Relaxed crystal structures

ScCrBr6 (P-31c), relaxed in r2SCAN+rVV10:
{"group": "P-31c", "cell": {"a": 6.487, "c": 12.464}, "sites": [["Sc", "2c", "1/3", "2/3", 0.25], ["Cr", "2a", 0, 0, 0.25], ["Br", "12i", 0.0093, 0.3188, 0.1315]]}

Cr2S3 (P-31c), relaxed in r2SCAN+rVV10:
{"group": "P-31c", "cell": {"a": 5.926, "c": 11.129}, "sites": [["Cr", "2b", 0, 0, 0], ["Cr", "2c", "1/3", "2/3", 0.25], ["Cr", "4f", "1/3", "2/3", -0.0093], ["S", "12i", 0.3296, -0.0109, 0.3788]]}

LaCrOsO6 (P-31c), relaxed in r2SCAN+rVV10:
{"group": "P-31c", "cell": {"a": 5.128, "c": 10.231}, "sites": [["La", "2b", 0, 0, 0], ["Cr", "2c", "1/3", "2/3", 0.25], ["Os", "2d", "2/3", "1/3", 0.25], ["O", "12i", 0.377, 0.0019, 0.145]]}

CrThRuO6 (P-31c), relaxed in r2SCAN+rVV10:
{"group": "P-31c", "cell": {"a": 5.085, "c": 10.006}, "sites": [["Th", "2b", 0, 0, 0], ["Cr", "2c", "1/3", "2/3", 0.25], ["Ru", "2d", "2/3", "1/3", 0.25], ["O", "12i", 0.3636, 0.0009, 0.1415]]}

Mg2CrRuO6 (P-31c), relaxed in r2SCAN+rVV10:
{"group": "P-31c", "cell": {"a": 4.99, "c": 9.377}, "sites": [["Mg", "4f", "1/3", "2/3", -0.0377], ["Cr", "2c", "1/3", "2/3", 0.25], ["Ru", "2a", 0, 0, 0.25], ["O", "12i", 0.3112, 0.341, 0.1303]]}

CrAsO3 (P-31c), relaxed in r2SCAN+U+rVV10:
{"group": "P-31c", "cell": {"a": 4.849, "c": 12.689}, "sites": [["As", "4f", "1/3", "2/3", -0.097], ["Cr", "2c", "1/3", "2/3", 0.25], ["Cr", "2a", 0, 0, 0.25], ["O", "12i", 0.337, 0.3331, 0.1621]]}

CrMoAs2O6 (P-31c), relaxed in r2SCAN+rVV10:
{"group": "P-31c", "cell": {"a": 4.873, "c": 13.024}, "sites": [["As", "4f", "1/3", "2/3", -0.0933], ["Cr", "2c", "1/3", "2/3", 0.25], ["Mo", "2a", 0, 0, 0.25], ["O", "12i", 0.3506, 0.3469, 0.1592]]}

CrVAs2O6 (P-31c), relaxed in r2SCAN+rVV10:
{"group": "P-31c", "cell": {"a": 4.856, "c": 12.759}, "sites": [["As", "4f", "1/3", "2/3", -0.0969], ["Cr", "2c", "1/3", "2/3", 0.25], ["V", "2a", 0, 0, 0.25], ["O", "12i", 0.3396, 0.3354, 0.1621]]}
